Relaxed structures: Fm-3m PbTe(100) on P3121 Te(10-10)

4 cells of PbTe(100) on 3 of Te(10-10), with [011] along [1-210]; the film is strained by −2.9% and −3.0% in the plane and +0.2% along its normal. The learned potential PET-MAD placed the film on the substrate, for up to three pairs of terminations. DFT then relaxed up to 6 Å on each side of the interface, with the rest of the substrate held and the rest of the film rigid, and the same atoms of each slab alone.

The interface (28 Pb and 82 Te atoms), relaxed in r2SCAN+rVV10:
110
Lattice="4.4666 0 0 0 17.851 0 0 0 57.6" pbc="T T F"
Te 2.749 5.838 6.73
Te 2.749 11.788 6.73
Te 2.749 17.738 6.73
Te 1.069 1.902 7.642
Te 1.069 7.852 7.642
Te 1.069 13.802 7.642
Te 2.817 3.876 8.754
Te 2.817 9.826 8.754
Te 2.817 15.777 8.754
Te 0.573 5.936 10.65
Te 0.573 11.886 10.65
Te 0.573 17.837 10.65
Te 3.282 1.983 11.664
Te 3.282 7.934 11.664
Te 3.282 13.884 11.664
Te 0.592 3.967 12.69
Te 0.592 9.917 12.69
Te 0.592 15.868 12.69
Te 2.826 0 14.506
Te 2.826 5.95 14.506
Te 2.826 11.901 14.506
Te 1.048 1.983 15.532
Te 1.048 7.934 15.532
Te 1.048 13.884 15.532
Te 2.826 3.967 16.558
Te 2.826 9.917 16.558
Te 2.826 15.868 16.558
Te 0.592 0 18.374
Te 0.592 5.95 18.374
Te 0.592 11.901 18.374
Te 3.282 1.983 19.4
Te 3.282 7.934 19.4
Te 3.282 13.884 19.4
Te 0.592 3.967 20.426
Te 0.592 9.917 20.426
Te 0.592 15.868 20.426
Te 2.826 0 22.242
Te 2.826 5.95 22.242
Te 2.826 11.901 22.242
Te 1.048 1.983 23.268
Te 1.048 7.934 23.268
Te 1.048 13.884 23.268
Te 2.827 3.966 24.298
Te 2.818 9.922 24.288
Te 2.84 15.858 24.282
Te 0.616 0.037 26.035
Te 0.688 11.971 26.122
Te 0.556 6 26.152
Te 3.309 1.953 27.105
Te 3.261 7.962 27.218
Te 3.449 13.914 27.297
Te 0.592 3.936 28.097
Te 0.547 9.988 28.136
Te 0.717 15.975 28.146
Te 1.915 1.433 31.068
Te 1.933 5.901 31.136
Pb 4.159 12.57 31.137
Te 1.94 14.8 31.23
Pb 4.123 3.671 31.313
Pb 4.145 8.108 31.267
Te 1.967 10.359 31.307
Pb 4.139 17.059 31.253
Pb 1.944 1.427 34.27
Pb 1.949 5.894 34.31
Te 4.187 12.596 34.319
Te 4.186 3.664 34.441
Te 4.187 8.125 34.377
Pb 1.953 10.375 34.397
Pb 1.948 14.823 34.364
Te 4.185 17.061 34.416
Te 1.954 1.44 37.664
Pb 4.188 3.672 37.664
Te 1.954 5.903 37.664
Pb 4.188 8.134 37.664
Te 1.954 10.366 37.664
Pb 4.188 12.597 37.664
Te 1.954 14.828 37.664
Pb 4.188 17.06 37.664
Pb 1.954 1.44 40.926
Te 4.188 3.672 40.926
Pb 1.954 5.903 40.926
Te 4.188 8.134 40.926
Pb 1.954 10.366 40.926
Te 4.188 12.597 40.926
Pb 1.954 14.828 40.926
Te 4.188 17.06 40.926
Te 1.954 1.44 44.188
Pb 4.188 3.672 44.188
Te 1.954 5.903 44.188
Pb 4.188 8.134 44.188
Te 1.954 10.366 44.188
Pb 4.188 12.597 44.188
Te 1.954 14.828 44.188
Pb 4.188 17.06 44.188
Te 4.183 3.671 47.444
Te 4.183 8.134 47.444
Te 4.183 12.597 47.444
Te 4.183 17.059 47.444
Pb 1.95 1.443 47.589
Pb 1.95 5.905 47.589
Pb 1.95 10.368 47.589
Pb 1.95 14.831 47.589
Pb 4.191 3.674 50.543
Pb 4.191 8.137 50.543
Pb 4.191 12.6 50.543
Pb 4.191 17.062 50.543
Te 1.958 1.438 50.754
Te 1.958 5.901 50.754
Te 1.958 10.364 50.754
Te 1.958 14.827 50.754

The strained slab of Fm-3m PbTe(100) alone (28 Pb and 28 Te atoms), relaxed in r2SCAN+rVV10:
56
Lattice="4.4666 0 0 0 17.851 0 0 0 33.6" pbc="T T F"
Te 2.057 1.443 6.978
Te 2.058 5.906 6.977
Te 2.058 10.367 6.976
Te 2.057 14.831 6.978
Pb 4.292 3.68 7.183
Pb 4.292 8.142 7.186
Pb 4.291 12.604 7.179
Pb 4.291 17.067 7.188
Pb 2.062 1.438 10.136
Pb 2.062 5.903 10.136
Pb 2.062 10.363 10.136
Pb 2.062 14.825 10.137
Te 4.294 3.667 10.279
Te 4.294 8.129 10.278
Te 4.294 12.591 10.274
Te 4.294 17.055 10.277
Te 2.062 1.438 13.534
Pb 4.295 3.67 13.534
Te 2.062 5.901 13.534
Pb 4.295 8.132 13.534
Te 2.062 10.364 13.534
Pb 4.295 12.595 13.534
Te 2.062 14.826 13.534
Pb 4.295 17.058 13.534
Pb 2.062 1.438 16.796
Te 4.295 3.67 16.796
Pb 2.062 5.901 16.796
Te 4.295 8.132 16.796
Pb 2.062 10.364 16.796
Te 4.295 12.595 16.796
Pb 2.062 14.826 16.796
Te 4.295 17.058 16.796
Te 2.062 1.438 20.057
Pb 4.295 3.67 20.057
Te 2.062 5.901 20.057
Pb 4.295 8.132 20.057
Te 2.062 10.364 20.057
Pb 4.295 12.595 20.057
Te 2.062 14.826 20.057
Pb 4.295 17.058 20.057
Te 4.29 3.669 23.314
Te 4.29 8.132 23.314
Te 4.29 12.595 23.314
Te 4.29 17.058 23.314
Pb 2.058 1.441 23.459
Pb 2.058 5.903 23.459
Pb 2.058 10.366 23.459
Pb 2.058 14.829 23.459
Pb 4.298 3.672 26.413
Pb 4.298 8.135 26.413
Pb 4.298 12.598 26.413
Pb 4.298 17.061 26.413
Te 2.065 1.436 26.624
Te 2.065 5.899 26.624
Te 2.065 10.362 26.624
Te 2.065 14.825 26.624
